Relaxed crystal structures

Li2V2P6O18·14H2O (P1), relaxed in r2SCAN+U:
{"group": "P1", "cell": {"a": 7.451, "b": 8.927, "c": 10.86, "alpha": 71.47, "beta": 78.58, "gamma": 70.24}, "sites": [["Li", "1a", -0.023, 0.0069, 0.0097], ["Li", "1a", 0.3925, 0.1226, 0.0848], ["V", "1a", 0.4047, 0.6384, 0.6101], ["V", "1a", 0.8358, 0.2612, 0.2084], ["H", "1a", 0.0253, 0.9567, 0.7624], ["H", "1a", 0.071, 0.8657, 0.5559], ["H", "1a", 0.0912, 0.4109, 0.0662], ["H", "1a", 0.0987, 0.5623, 0.8577], ["H", "1a", 0.121, 0.9806, 0.2264], ["H", "1a", 0.1377, 0.3698, 0.2082], ["H", "1a", 0.1177, 0.7152, 0.9981], ["H", "1a", 0.1761, 0.7026, 0.1299], ["H", "1a", 0.2117, 0.9649, 0.548], ["H", "1a", 0.3188, 1.0042, 0.3215], ["H", "1a", 0.3701, 0.8301, 0.2991], ["H", "1a", 0.4516, 0.446, 0.9144], ["H", "1a", 0.5094, 0.2757, 0.8855], ["H", "1a", 0.6049, 0.3123, 0.6657], ["H", "1a", 0.6356, 0.5814, 0.0929], ["H", "1a", 0.6992, 0.578, 0.2227], ["H", "1a", 0.6792, 0.9015, 1.0069], ["H", "1a", 0.6943, 0.2807, 0.9955], ["H", "1a", 0.7173, 0.7133, 0.3639], ["H", "1a", 0.7052, 0.8874, 0.1466], ["H", "1a", 0.7404, 0.4134, 0.6642], ["H", "1a", 0.7916, 0.3235, 0.4608], ["H", "1a", 0.8125, 0.0427, 0.8028], ["H", "1a", 0.8815, 0.3252, 0.9314], ["H", "1a", 0.915, 0.6472, 0.2865], ["H", "1a", 0.8996, 0.6326, 0.9316], ["H", "1a", 0.9405, 0.9394, 0.3088], ["H", "1a", 1.0069, 0.2353, 0.4202], ["P", "1a", 0.1017, 0.4106, 0.6827], ["P", "1a", 0.2527, 0.5112, 0.4109], ["P", "1a", 0.3572, 0.1054, 0.8185], ["P", "1a", 0.4617, 0.1755, 0.402], ["P", "1a", 0.5531, 0.7641, 0.8139], ["P", "1a", 0.7058, 0.8646, 0.5425], ["O", "1a", 0.0361, 0.5802, 0.9421], ["O", "1a", 0.1087, 0.3207, 0.1491], ["O", "1a", 0.0924, 0.4656, 0.5282], ["O", "1a", 0.1696, 0.5402, 0.2887], ["O", "1a", 0.1723, 0.8681, 0.6013], ["O", "1a", 0.15, 0.7784, 0.0445], ["O", "1a", 0.2148, 0.5004, 0.7168], ["O", "1a", 0.225, 0.2204, 0.703], ["O", "1a", 0.2509, 0.1117, 0.9487], ["O", "1a", 0.2758, 0.1382, 0.4158], ["O", "1a", 0.3408, 0.9473, 0.2534], ["O", "1a", 0.3247, 0.6386, 0.4299], ["O", "1a", 0.3825, 0.9333, 0.7907], ["O", "1a", 0.4272, 0.3436, 0.4381], ["O", "1a", 0.4774, 0.6409, 0.7913], ["O", "1a", 0.4812, 0.3277, 0.9573], ["O", "1a", 0.5453, 0.1432, 0.7881], ["O", "1a", 0.5845, 0.1763, 0.2757], ["O", "1a", 0.5804, 0.0546, 0.5222], ["O", "1a", 0.5955, 0.7757, 0.5047], ["O", "1a", 0.6616, 0.5112, 0.1809], ["O", "1a", 0.6434, 0.4111, 0.6149], ["O", "1a", 0.6417, 0.7266, 0.9356], ["O", "1a", 0.6785, 0.9685, 0.0622], ["O", "1a", 0.7136, 0.8091, 0.6962], ["O", "1a", 0.7776, 0.697, 0.2787], ["O", "1a", 0.8291, 0.2597, 0.0118], ["O", "1a", 0.8755, 0.2604, 0.4021], ["O", "1a", 0.9035, 0.8517, 0.4786], ["O", "1a", 0.9046, 0.4248, 0.7481], ["O", "1a", 0.9418, 0.0101, 0.8265], ["O", "1a", 0.9815, 0.0055, 0.2235]]}

V(OH)2 (P-3m1), relaxed in r2SCAN+U:
{"group": "P-3m1", "cell": {"a": 3.25, "c": 4.575}, "sites": [["V", "1a", 0, 0, 0], ["O", "2d", "1/3", "2/3", 0.2309], ["H", "2d", "1/3", "2/3", 0.4413]]}

Ca4Ru3VO14 (C2), relaxed in r2SCAN+U:
{"group": "C2", "cell": {"a": 12.432, "b": 7.2, "c": 7.144, "beta": 124.78}, "sites": [["Ca", "2a", 0, 0, 0], ["Ca", "2b", 0, 0.0074, 0.5], ["Ca", "4c", 0.2458, 0.2503, 0.4946], ["Ru", "2a", 0, 0.4997, 0], ["Ru", "4c", 0.2441, 0.2537, 0.9829], ["V", "2b", 0, 0.5312, 0.5], ["O", "4c", 0.0628, 0.4955, 0.3199], ["O", "4c", 0.1221, 0.6873, 0.6804], ["O", "4c", 0.1228, 0.3069, 0.6781], ["O", "4c", 0.1245, 0.3002, 0.0715], ["O", "4c", 0.1257, 0.6895, 0.0718], ["O", "4c", 0.126, 0.9952, 0.3762], ["O", "4c", 0.1814, 0.9977, 0.9308]]}

BaAl8V4O17 (P63/mmc), relaxed in r2SCAN+U:
{"group": "P6_3/mmc", "cell": {"a": 5.663, "c": 23.088}, "sites": [["Ba", "2d", "2/3", "1/3", 0.25], ["V", "2a", 0, 0, 0], ["V", "6g", 0.5, 0, 0], ["Al", "12k", 0.8374, 0.6748, 0.111], ["Al", "4f", "1/3", "2/3", 0.1747], ["O", "12k", 0.1574, 0.3148, 0.0589], ["O", "12k", 0.5063, 0.0126, 0.1512], ["O", "4f", "2/3", "1/3", 0.0618], ["O", "4e", 0, 0, 0.1496], ["O", "2c", "1/3", "2/3", 0.25]]}

Zn2Fe3In6VO18 (P-62m), relaxed in r2SCAN+U:
{"group": "P-62m", "cell": {"a": 5.798, "c": 12.166}, "sites": [["V", "1a", 0, 0, 0], ["Zn", "2c", "1/3", "2/3", 0], ["Fe", "3g", 0.6678, 0, 0.5], ["In", "6i", 0.3359, 0, 0.2493], ["O", "3f", 0.2967, 0, 0], ["O", "3g", 0.335, 0, 0.5], ["O", "6i", 0.6698, 0, 0.335], ["O", "2e", 0, 0, 0.162], ["O", "4h", "1/3", "2/3", 0.1638]]}

CaFe4V2O12 (P63/mmc), relaxed in r2SCAN+U:
{"group": "P6_3/mmc", "cell": {"a": 6.564, "c": 12.636}, "sites": [["Ca", "2a", 0, 0, 0], ["V", "4f", "1/3", "2/3", 0.0407], ["Fe", "2d", "2/3", "1/3", 0.25], ["Fe", "6h", 0.1695, 0.339, 0.25], ["O", "2b", 0, 0, 0.25], ["O", "6h", 0.5022, 1.0044, 0.25], ["O", "12k", 0.1897, 0.3794, 0.09], ["O", "4f", "2/3", "1/3", 0.0902]]}

SrFe8In4V2O24 (P-3m1), relaxed in r2SCAN+U:
{"group": "P-3m1", "cell": {"a": 6.675, "c": 12.398}, "sites": [["Sr", "1a", 0, 0, 0], ["V", "2d", "1/3", "2/3", 0.0402], ["Fe", "2d", "2/3", "1/3", 0.2547], ["Fe", "6i", 0.1681, 0.3362, 0.2534], ["In", "1b", 0, 0, 0.5], ["In", "3f", 0.5, 0, 0.5], ["O", "2c", 0, 0, 0.2335], ["O", "6i", 0.5013, 0.4987, 0.2614], ["O", "6i", 0.1951, 0.3902, 0.0931], ["O", "2d", "2/3", "1/3", 0.095], ["O", "6i", 0.1638, 0.3276, 0.4142], ["O", "2d", "2/3", "1/3", 0.4197]]}

SrFe8Sc4V2O24 (P-3m1), relaxed in r2SCAN+U:
{"group": "P-3m1", "cell": {"a": 6.649, "c": 12.19}, "sites": [["Sr", "1a", 0, 0, 0], ["V", "2d", "1/3", "2/3", 0.0404], ["Fe", "2d", "2/3", "1/3", 0.2598], ["Fe", "6i", 0.1678, 0.3356, 0.2577], ["Sc", "1b", 0, 0, 0.5], ["Sc", "3f", 0.5, 0, 0.5], ["O", "2c", 0, 0, 0.2363], ["O", "6i", 0.5012, 0.4988, 0.2679], ["O", "6i", 0.195, 0.39, 0.0947], ["O", "2d", "2/3", "1/3", 0.0973], ["O", "6i", 0.1629, 0.3258, 0.4192], ["O", "2d", "2/3", "1/3", 0.4256]]}

BaFe8In4V2O24 (P-3m1), relaxed in r2SCAN+U:
{"group": "P-3m1", "cell": {"a": 6.711, "c": 12.465}, "sites": [["Ba", "1a", 0, 0, 0], ["V", "2d", "1/3", "2/3", 0.0428], ["Fe", "2d", "2/3", "1/3", 0.254], ["Fe", "6i", 0.1684, 0.3368, 0.2568], ["In", "1b", 0, 0, 0.5], ["In", "3f", 0.5, 0, 0.5], ["O", "2c", 0, 0, 0.238], ["O", "6i", 0.502, 0.498, 0.2637], ["O", "6i", 0.1982, 0.3964, 0.0986], ["O", "2d", "2/3", "1/3", 0.093], ["O", "6i", 0.1639, 0.3278, 0.4156], ["O", "2d", "2/3", "1/3", 0.4205]]}

CaFe8In4V2O24 (P-3m1), relaxed in r2SCAN+U:
{"group": "P-3m1", "cell": {"a": 6.644, "c": 12.358}, "sites": [["Ca", "1a", 0, 0, 0], ["V", "2d", "1/3", "2/3", 0.0386], ["Fe", "2d", "2/3", "1/3", 0.255], ["Fe", "6i", 0.1678, 0.3356, 0.2509], ["In", "1b", 0, 0, 0.5], ["In", "3f", 0.5, 0, 0.5], ["O", "2c", 0, 0, 0.2309], ["O", "6i", 0.5008, 0.4992, 0.2594], ["O", "6i", 0.1924, 0.3848, 0.089], ["O", "2d", "2/3", "1/3", 0.096], ["O", "6i", 0.1639, 0.3278, 0.4131], ["O", "2d", "2/3", "1/3", 0.419]]}

CaFe8In4V2O24 (P-3m1), relaxed in r2SCANh:
{"group": "P-3m1", "cell": {"a": 6.611, "c": 12.316}, "sites": [["Ca", "1a", 0, 0, 0], ["V", "2d", "1/3", "2/3", 0.0387], ["Fe", "2d", "2/3", "1/3", 0.2546], ["Fe", "6i", 0.1678, 0.3356, 0.2509], ["In", "1b", 0, 0, 0.5], ["In", "3f", 0.5, 0, 0.5], ["O", "2c", 0, 0, 0.2316], ["O", "6i", 0.5009, 0.4991, 0.2591], ["O", "6i", 0.1925, 0.385, 0.0893], ["O", "2d", "2/3", "1/3", 0.0957], ["O", "6i", 0.164, 0.328, 0.413], ["O", "2d", "2/3", "1/3", 0.4186]]}

CaFe8In4V2O24 (C2/m), relaxed in r2SCAN+U:
{"group": "C2/m", "cell": {"a": 11.5, "b": 6.648, "c": 13.625, "beta": 114.95}, "sites": [["Ca", "2a", 0, 0, 0], ["V", "4i", 0.352, 0, 0.0388], ["Fe", "4i", 0.7933, 0, 0.2545], ["Fe", "4i", 0.2925, 0, 0.2519], ["Fe", "8j", 0.0407, 0.2508, 0.251], ["In", "4i", 0.2533, 0, 0.5066], ["In", "4h", 0, 0.2504, 0.5], ["O", "4i", 0.1138, 0, 0.2305], ["O", "4i", 0.6316, 0, 0.2599], ["O", "8j", 0.8792, 0.7483, 0.2598], ["O", "4i", 0.2364, 0, 0.0895], ["O", "8j", 0.9482, 0.2891, 0.0891], ["O", "4i", 0.7162, 0, 0.0959], ["O", "4i", 0.3708, 0, 0.4161], ["O", "8j", 0.1249, 0.2432, 0.4132], ["O", "4i", 0.8762, 0, 0.4162]]}

CaFe8In4V2O24 (C2), relaxed in r2SCAN+U:
{"group": "C2", "cell": {"a": 10.874, "b": 6.362, "c": 14.204, "beta": 91.87}, "sites": [["Ca", "2a", 0, 0, 0], ["Fe", "4c", 0.0635, 0.737, 0.7647], ["Fe", "4c", 0.0682, 0.2244, 0.6525], ["Fe", "4c", 0.1753, 0.9897, 0.3396], ["Fe", "4c", 0.1857, 0.4695, 0.4521], ["In", "2a", 0, 0.5096, 0], ["In", "2b", 0, 0.8726, 0.5], ["In", "4c", 0.2486, 0.7537, 0.9682], ["V", "4c", 0.1865, 0.3788, 0.8251], ["O", "4c", 0.0105, 0.9804, 0.2755], ["O", "4c", 0.0401, 0.4346, 0.7576], ["O", "4c", 0.0721, 0.7463, 0.9012], ["O", "4c", 0.0978, 0.2616, 0.9199], ["O", "4c", 0.0989, 0.228, 0.4054], ["O", "4c", 0.1116, 0.722, 0.4079], ["O", "4c", 0.1474, 0.9972, 0.581], ["O", "4c", 0.1679, 0.4463, 0.5832], ["O", "4c", 0.1704, 0.5307, 0.0678], ["O", "4c", 0.1894, 0.965, 0.0893], ["O", "4c", 0.2314, 0.6341, 0.7595], ["O", "4c", 0.2408, 0.208, 0.7506]]}
